Relaxed surfaces of Sb4Br8Cd2Si (P3m1)

Miller indices refer to the conventional cell with roughly a = 8.0 Å, c = 17.4 Å. A slab's termination, or an adsorbate's site, needn't be the most stable one. Unless it was free, the lattice is the bulk crystal's, which may come from another functional.

A (0001) slab (16 Br, 4 Cd, 8 Sb and 2 Si atoms), relaxed in r2SCAN+rVV10 with the first 12 atoms held:
30
Lattice="8.0625 0 0 -4.0313 6.9824 0 0 0 28.6524" pbc="T T F"
Br 2.008 1.159 12.176
Br 6.055 1.159 12.176
Br 0 4.655 12.173
Br 4.031 4.664 12.176
Cd 0 0 13.732
Cd -2.012 3.493 13.717
Cd 2.012 3.493 13.717
Cd 0 6.979 13.717
Br 4.031 2.327 15.221
Br 0 2.332 15.277
Br -2.012 5.816 15.277
Br 2.012 5.816 15.277
Sb 2.017 1.164 7.211
Sb 6.046 1.164 7.211
Sb 0 4.655 7.206
Sb 4.031 4.654 7.211
Sb 0 2.329 8.838
Sb 4.031 2.327 8.842
Sb -2.014 5.818 8.838
Sb 2.014 5.818 8.838
Br 2.236 1.291 18.431
Br 5.826 1.291 18.431
Br 4.031 4.4 18.431
Br 0 4.655 18.622
Si 4.031 2.327 19.161
Si 0 4.655 20.816
Br 4.031 2.327 21.35
Br 0 2.587 21.555
Br -1.791 5.689 21.555
Br 1.791 5.689 21.555

A (11-20) slab (48 Br, 12 Cd, 24 Sb and 6 Si atoms), relaxed in r2SCAN+rVV10 with the first 40 atoms held:
90
Lattice="13.9647 0 0 0 17.6573 0 0 0 26.5025" pbc="T T F"
Sb 5.827 0.86 11.221
Br 1.159 4.189 11.243
Br 8.142 4.189 11.228
Cd 3.493 5.731 11.239
Cd 10.475 5.731 11.232
Br 5.816 7.29 11.24
Br 12.799 7.29 11.232
Sb 1.16 16.861 11.242
Sb 8.142 16.861 11.229
Sb 12.809 0.86 11.25
Br 8.274 10.447 11.457
Br 5.691 13.476 11.457
Sb 9.31 0.831 13.251
Sb 2.311 0.86 13.251
Br 4.655 4.187 13.251
Br 11.646 4.189 13.251
Cd 0 5.746 13.251
Cd 6.979 5.731 13.251
Br 9.31 7.235 13.251
Br 2.332 7.29 13.251
Br 11.382 10.447 13.251
Br 4.655 10.544 13.251
Si 9.31 11.181 13.251
Si 4.655 12.737 13.251
Br 9.31 13.377 13.251
Br 2.583 13.476 13.251
Sb 4.655 16.912 13.251
Sb 11.645 16.861 13.251
Br 8.274 10.447 15.046
Br 5.691 13.476 15.046
Sb 5.827 0.86 15.281
Sb 12.809 0.86 15.253
Br 1.159 4.189 15.259
Br 8.142 4.189 15.275
Cd 3.493 5.731 15.264
Cd 10.475 5.731 15.27
Br 5.816 7.29 15.263
Br 12.799 7.29 15.271
Sb 1.16 16.861 15.26
Sb 8.142 16.861 15.274
Br 1.203 4.724 6.946
Br 5.788 6.658 6.959
Br 12.471 13.355 7.283
Br 1.279 10.434 7.433
Cd 3.498 5.675 7.617
Sb 13.148 1.149 7.669
Sb 0.838 16.655 7.719
Si 11.501 12.693 9.14
Sb 11.554 17.009 9.126
Sb 2.434 0.788 9.177
Br 11.667 4.337 9.158
Br 9.228 7.21 9.208
Br 4.388 10.454 9.219
Br 11.499 10.502 9.213
Si 2.315 11.183 9.226
Br 2.306 13.376 9.185
Br 9.435 13.445 9.174
Cd 13.95 5.584 9.267
Cd 7.001 5.862 9.28
Br 4.749 4.056 9.384
Br 2.244 7.313 9.364
Sb 9.449 1.121 9.709
Sb 4.505 16.617 9.713
Br 12.591 13.489 10.875
Br 1.268 10.487 11.026
Br 1.268 10.487 15.477
Br 12.591 13.489 15.628
Sb 9.449 1.121 16.793
Sb 4.505 16.617 16.79
Br 4.749 4.056 17.118
Br 2.244 7.313 17.139
Cd 13.95 5.584 17.236
Cd 7.001 5.862 17.223
Sb 2.434 0.788 17.325
Br 11.667 4.337 17.345
Br 9.228 7.21 17.294
Br 4.388 10.454 17.283
Br 11.499 10.502 17.29
Si 2.315 11.183 17.277
Br 2.306 13.376 17.318
Br 9.435 13.445 17.329
Si 11.501 12.693 17.362
Sb 11.554 17.009 17.376
Sb 13.148 1.149 18.834
Sb 0.838 16.655 18.784
Cd 3.498 5.675 18.886
Br 1.279 10.434 19.069
Br 12.471 13.355 19.219
Br 5.788 6.658 19.543
Br 1.203 4.724 19.557

A (0001) slab (16 Br, 4 Cd, 8 Sb and 2 Si atoms), relaxed in r2SCAN+rVV10 with the first 10 atoms held:
30
Lattice="8.0625 0 0 -4.0313 6.9824 0 0 0 28.7104" pbc="T T F"
Br 2.237 1.291 13.45
Br 5.826 1.291 13.45
Br 4.031 4.4 13.45
Br 0 4.655 13.547
Si 4.031 2.327 14.184
Si 0 4.655 15.74
Br 4.031 2.327 16.38
Br 0 2.583 16.479
Br -1.795 5.691 16.479
Br 1.795 5.691 16.479
Br 2.007 1.159 7.182
Br 6.056 1.159 7.182
Br 0 4.655 7.182
Br 4.031 4.665 7.182
Cd 0 0 8.738
Cd -2.013 3.493 8.722
Cd 2.013 3.493 8.722
Cd 0 6.979 8.722
Br 4.031 2.327 10.228
Br 0 2.332 10.283
Br -2.012 5.816 10.283
Br 2.012 5.816 10.283
Sb 2.007 1.159 19.868
Sb 6.055 1.159 19.868
Sb 0 4.655 19.921
Sb 4.031 4.664 19.868
Sb 0 2.31 21.519
Sb 4.031 2.327 21.485
Sb -2.031 5.827 21.519
Sb 2.031 5.827 21.519

A (10-14) slab (48 Br, 12 Cd, 24 Sb and 6 Si atoms), relaxed in r2SCAN+rVV10 with the first 36 atoms held:
90
Lattice="8.0625 0 0 0 33.0429 0 0 0 27.7481" pbc="T T F"
Sb 2.022 27.696 12.311
Sb 6.04 27.696 12.311
Br 0 21.188 12.42
Br 4.031 20.919 12.473
Br 0 15.203 12.62
Br 4.031 15.471 12.566
Br 2.008 3.219 12.794
Br 6.055 3.219 12.794
Cd 2.012 6.015 12.849
Cd 6.05 6.015 12.849
Br 2.012 8.812 12.926
Br 6.051 8.812 12.926
Sb 0 29.552 13.062
Sb 4.031 29.554 13.096
Sb 0 24.776 14.218
Sb 4.031 24.755 14.17
Br 1.795 12.576 14.281
Br 6.268 12.576 14.281
Si 0 13.844 14.348
Si 4.031 16.643 14.42
Br 2.237 17.913 14.491
Br 5.826 17.913 14.491
Br 0 0.279 14.652
Br 4.031 0.27 14.655
Cd 0 3.07 14.729
Cd 4.031 3.059 14.718
Br 4.031 5.833 14.744
Br 0 5.867 14.788
Sb 2.03 26.624 14.948
Sb 6.033 26.624 14.948
Sb 2.009 21.794 16.042
Sb 6.054 21.794 16.042
Br 0 15.017 16.204
Br 4.031 15.286 16.152
Br 0 9.569 16.297
Br 4.031 9.302 16.352
Br 0 12.464 7.457
Br 4.031 12.502 7.496
Br 0 21.371 8.835
Br 4.031 21.026 8.881
Br 2.023 8.974 9.038
Br 6.039 8.974 9.038
Cd 2.014 11.696 9.026
Cd 6.049 11.696 9.026
Sb 0 30.69 10.343
Sb 4.031 30.602 10.433
Br 2.241 18.439 10.574
Br 5.822 18.439 10.574
Si 4.031 19.711 10.634
Si 0 22.543 10.686
Br 1.791 23.816 10.743
Br 6.272 23.816 10.743
Br 0 6.141 10.928
Br 4.031 6.151 10.923
Cd 0 8.917 10.994
Cd 4.031 8.93 11.004
Br 0 11.664 11.01
Br 4.031 11.688 11.061
Sb 2.004 32.186 11.567
Sb 6.059 32.186 11.567
Br 2.012 30.417 16.405
Br 6.051 30.417 16.405
Cd 2.013 0.138 16.57
Cd 6.049 0.138 16.57
Br 2.017 2.925 16.655
Br 6.046 2.925 16.655
Sb 0 23.644 16.845
Sb 4.031 23.661 16.787
Sb 0 19 17.852
Br 2.24 6.68 18.034
Br 5.822 6.68 18.034
Si 4.031 7.95 18.086
Si 0 10.785 18.13
Br 1.786 12.065 18.196
Br 6.276 12.065 18.196
Sb 4.031 18.653 18.325
Cd 0 30.306 18.412
Cd 4.031 30.303 18.406
Br 0 -0.002 18.521
Br 4.031 33.037 18.517
Sb 1.997 20.782 18.708
Sb 6.066 20.782 18.708
Sb 2.119 16.331 19.446
Sb 5.944 16.331 19.446
Br 4.031 9.127 19.935
Br 0 9.473 19.887
Br 2.017 29.468 19.932
Br 6.046 29.468 19.932
Sb 0 17.896 20.481
Sb 4.031 17.617 21.047

A (10-14) slab (48 Br, 12 Cd, 24 Sb and 6 Si atoms), relaxed in r2SCAN+rVV10 with the first 36 atoms held:
90
Lattice="8.0625 0 0 0 33.0429 0 0 0 27.7481" pbc="T T F"
Sb 2.022 27.696 12.311
Sb 6.04 27.696 12.311
Br 0 21.188 12.42
Br 4.031 20.919 12.473
Br 0 15.203 12.62
Br 4.031 15.471 12.566
Br 2.008 3.219 12.794
Br 6.055 3.219 12.794
Cd 2.012 6.015 12.849
Cd 6.05 6.015 12.849
Br 2.012 8.812 12.926
Br 6.051 8.812 12.926
Sb 0 29.552 13.062
Sb 4.031 29.554 13.096
Sb 0 24.776 14.218
Sb 4.031 24.755 14.17
Br 1.795 12.576 14.281
Br 6.268 12.576 14.281
Si 0 13.844 14.348
Si 4.031 16.643 14.42
Br 2.237 17.913 14.491
Br 5.826 17.913 14.491
Br 0 0.279 14.652
Br 4.031 0.27 14.655
Cd 0 3.07 14.729
Cd 4.031 3.059 14.718
Br 4.031 5.833 14.744
Br 0 5.867 14.788
Sb 2.03 26.624 14.948
Sb 6.033 26.624 14.948
Sb 2.009 21.794 16.042
Sb 6.054 21.794 16.042
Br 0 15.017 16.204
Br 4.031 15.286 16.152
Br 0 9.569 16.297
Br 4.031 9.302 16.352
Br 0 12.471 7.466
Br 4.031 12.502 7.5
Br 0 21.367 8.833
Br 4.031 21.027 8.881
Br 2.023 8.978 9.041
Br 6.039 8.978 9.041
Cd 2.014 11.702 9.034
Cd 6.048 11.702 9.034
Sb 4.031 30.643 10.41
Sb 0 30.651 10.384
Br 2.241 18.439 10.573
Br 5.822 18.439 10.573
Si 4.031 19.711 10.634
Si 0 22.54 10.684
Br 1.792 23.812 10.741
Br 6.271 23.812 10.741
Br 0 6.141 10.929
Br 4.031 6.152 10.924
Cd 0 8.918 10.996
Cd 4.031 8.933 11.006
Br 0 11.665 11.015
Br 4.031 11.692 11.065
Sb 2.011 32.117 11.674
Sb 6.052 32.117 11.674
Br 2.013 30.421 16.431
Br 6.05 30.421 16.431
Cd 2.013 0.142 16.572
Cd 6.049 0.142 16.572
Br 2.017 2.929 16.653
Br 6.046 2.929 16.653
Sb 0 23.646 16.845
Sb 4.031 23.655 16.794
Sb 0 18.941 17.934
Br 2.24 6.682 18.038
Br 5.823 6.682 18.038
Si 4.031 7.953 18.088
Si 0 10.79 18.127
Br 1.786 12.069 18.191
Br 6.276 12.069 18.191
Sb 4.031 18.695 18.318
Cd 0 30.325 18.437
Cd 4.031 30.323 18.433
Br 0 0.018 18.522
Br 4.031 0.016 18.519
Sb 1.979 20.805 18.72
Sb 6.084 20.805 18.72
Sb 2.115 16.343 19.417
Sb 5.947 16.343 19.417
Br 4.031 9.133 19.934
Br 0 9.481 19.886
Br 2.017 29.5 19.964
Br 6.046 29.5 19.964
Sb 0 17.829 20.564
Sb 4.031 17.655 21.008

A (10-13) slab (48 Br, 12 Cd, 24 Sb and 6 Si atoms), relaxed in r2SCAN+rVV10 with the first 40 atoms held:
90
Lattice="8.0625 0 0 4.0313 27.3964 0 0 0 29.5088" pbc="T T F"
Br 4.031 0.919 11.694
Br 8.063 0.927 11.69
Br 4.031 10.097 12.145
Br 8.063 10.355 12.054
Sb 4.031 19.798 12.424
Sb 8.063 19.771 12.379
Sb 6.061 21.729 12.895
Sb 10.064 21.729 12.895
Br 2.02 3.807 13.318
Br 6.043 3.807 13.318
Cd 2.019 1.026 13.623
Cd 6.044 1.026 13.623
Br 6.268 13.037 13.628
Br 9.857 13.037 13.628
Si 8.063 11.768 13.731
Br 6.055 25.644 13.949
Br 10.07 25.644 13.949
Si 4.031 8.986 14.042
Br 2.237 7.721 14.148
Br 5.826 7.721 14.148
Sb 6.04 17.093 14.637
Sb 10.085 17.093 14.637
Sb 8.063 19.034 15.128
Sb 4.031 19.04 15.161
Br 8.063 1.104 15.524
Br 4.031 1.143 15.564
Br 8.063 10.66 15.632
Br 4.031 10.401 15.721
Cd 4.031 25.748 15.877
Cd 8.063 25.761 15.886
Br 4.031 22.977 16.194
Br 8.063 22.985 16.19
Br 8.063 4.759 16.645
Br 4.031 5.016 16.555
Sb 4.031 14.432 16.879
Sb 8.063 14.459 16.924
Sb 6.033 16.39 17.395
Sb 10.093 16.39 17.395
Br 6.043 25.865 17.819
Br 10.082 25.865 17.819
Br 4.031 6.673 7.386
Br 8.063 6.722 7.421
Sb 4.031 25.127 7.377
Br 4.031 15.652 7.531
Br 8.063 15.245 7.557
Sb 8.063 24.948 7.935
Sb 5.95 26.648 8.739
Sb 10.175 26.648 8.739
Cd 2.017 6.133 9.048
Cd 6.045 6.133 9.048
Br 5.826 18.325 9.101
Br 10.3 18.325 9.101
Si 4.031 17.06 9.21
Br 2.009 3.442 9.436
Br 6.054 3.442 9.436
Si 8.063 14.168 9.466
Br 6.268 12.904 9.583
Br 9.857 12.904 9.583
Sb 6.067 22.363 10.115
Sb 10.058 22.363 10.115
Sb 4.031 24.527 10.229
Sb 8.063 24.254 10.697
Br 4.031 6.385 11.019
Br 8.063 6.411 11.067
Br 8.063 15.605 11.127
Br 4.031 15.949 11.108
Cd 4.031 3.673 11.39
Cd 8.063 3.682 11.397
Br 2.245 7.746 18.096
Br 5.817 7.746 18.096
Cd 6.05 23.098 18.118
Cd 10.076 23.098 18.118
Si 4.031 6.47 18.206
Br 6.051 20.344 18.316
Br 10.074 20.344 18.316
Si 8.063 3.655 18.546
Br 1.791 2.388 18.666
Br 6.272 2.388 18.666
Sb 2.009 12.025 18.695
Sb 6.054 12.025 18.695
Sb 4.031 13.732 19.649
Sb 8.063 13.64 19.75
Br 4.031 5.407 20.124
Br 4.031 23.218 20.063
Br 8.063 23.224 20.067
Br 8.063 5.069 20.218
Cd 4.031 20.488 20.311
Cd 8.063 20.495 20.319
Br 6.045 19.868 21.935
Br 10.08 19.868 21.935

A (10-13) slab (48 Br, 12 Cd, 24 Sb and 6 Si atoms), relaxed in r2SCAN+rVV10 with the first 40 atoms held:
90
Lattice="8.0625 0 0 4.0313 27.3964 0 0 0 29.5088" pbc="T T F"
Br 4.031 0.919 11.694
Br 8.063 0.927 11.69
Br 4.031 10.097 12.145
Br 8.063 10.355 12.054
Sb 4.031 19.798 12.424
Sb 8.063 19.771 12.379
Sb 6.061 21.729 12.895
Sb 10.064 21.729 12.895
Br 2.02 3.807 13.318
Br 6.043 3.807 13.318
Cd 2.019 1.026 13.623
Cd 6.044 1.026 13.623
Br 6.268 13.037 13.628
Br 9.857 13.037 13.628
Si 8.063 11.768 13.731
Br 6.055 25.644 13.949
Br 10.07 25.644 13.949
Si 4.031 8.986 14.042
Br 2.237 7.721 14.148
Br 5.826 7.721 14.148
Sb 6.04 17.093 14.637
Sb 10.085 17.093 14.637
Sb 8.063 19.034 15.128
Sb 4.031 19.04 15.161
Br 8.063 1.104 15.524
Br 4.031 1.143 15.564
Br 8.063 10.66 15.632
Br 4.031 10.401 15.721
Cd 4.031 25.748 15.877
Cd 8.063 25.761 15.886
Br 4.031 22.977 16.194
Br 8.063 22.985 16.19
Br 8.063 4.759 16.645
Br 4.031 5.016 16.555
Sb 4.031 14.432 16.879
Sb 8.063 14.459 16.924
Sb 6.033 16.39 17.395
Sb 10.093 16.39 17.395
Br 6.043 25.865 17.819
Br 10.082 25.865 17.819
Br 4.031 6.686 7.391
Br 8.063 6.718 7.419
Sb 4.031 25.09 7.42
Br 8.063 15.219 7.542
Br 4.031 15.634 7.524
Sb 8.063 25.007 7.842
Sb 5.951 26.642 8.766
Sb 10.174 26.642 8.766
Cd 2.017 6.136 9.049
Cd 6.045 6.136 9.049
Br 5.825 18.313 9.085
Br 10.3 18.313 9.085
Si 4.031 17.049 9.198
Br 2.009 3.445 9.436
Br 6.054 3.445 9.436
Si 8.063 14.149 9.455
Br 6.268 12.887 9.577
Br 9.857 12.887 9.577
Sb 6.083 22.339 10.108
Sb 10.042 22.339 10.108
Sb 4.031 24.486 10.242
Sb 8.063 24.299 10.609
Br 4.031 6.386 11.022
Br 8.063 6.415 11.067
Br 8.063 15.593 11.109
Br 4.031 15.944 11.1
Cd 4.031 3.673 11.39
Cd 8.063 3.683 11.397
Br 2.245 7.747 18.094
Br 5.818 7.747 18.094
Cd 6.05 23.099 18.12
Cd 10.075 23.099 18.12
Si 4.031 6.471 18.205
Br 6.05 20.346 18.326
Br 10.075 20.346 18.326
Si 8.063 3.656 18.547
Sb 2.029 12.084 18.556
Sb 6.034 12.084 18.556
Br 1.791 2.389 18.668
Br 6.271 2.389 18.668
Sb 4.031 13.69 19.682
Sb 8.063 13.654 19.697
Br 4.031 5.41 20.123
Br 4.031 23.228 20.064
Br 8.063 23.231 20.067
Br 8.063 5.072 20.218
Cd 4.031 20.499 20.322
Cd 8.063 20.502 20.327
Br 6.046 19.88 21.947
Br 10.079 19.88 21.947
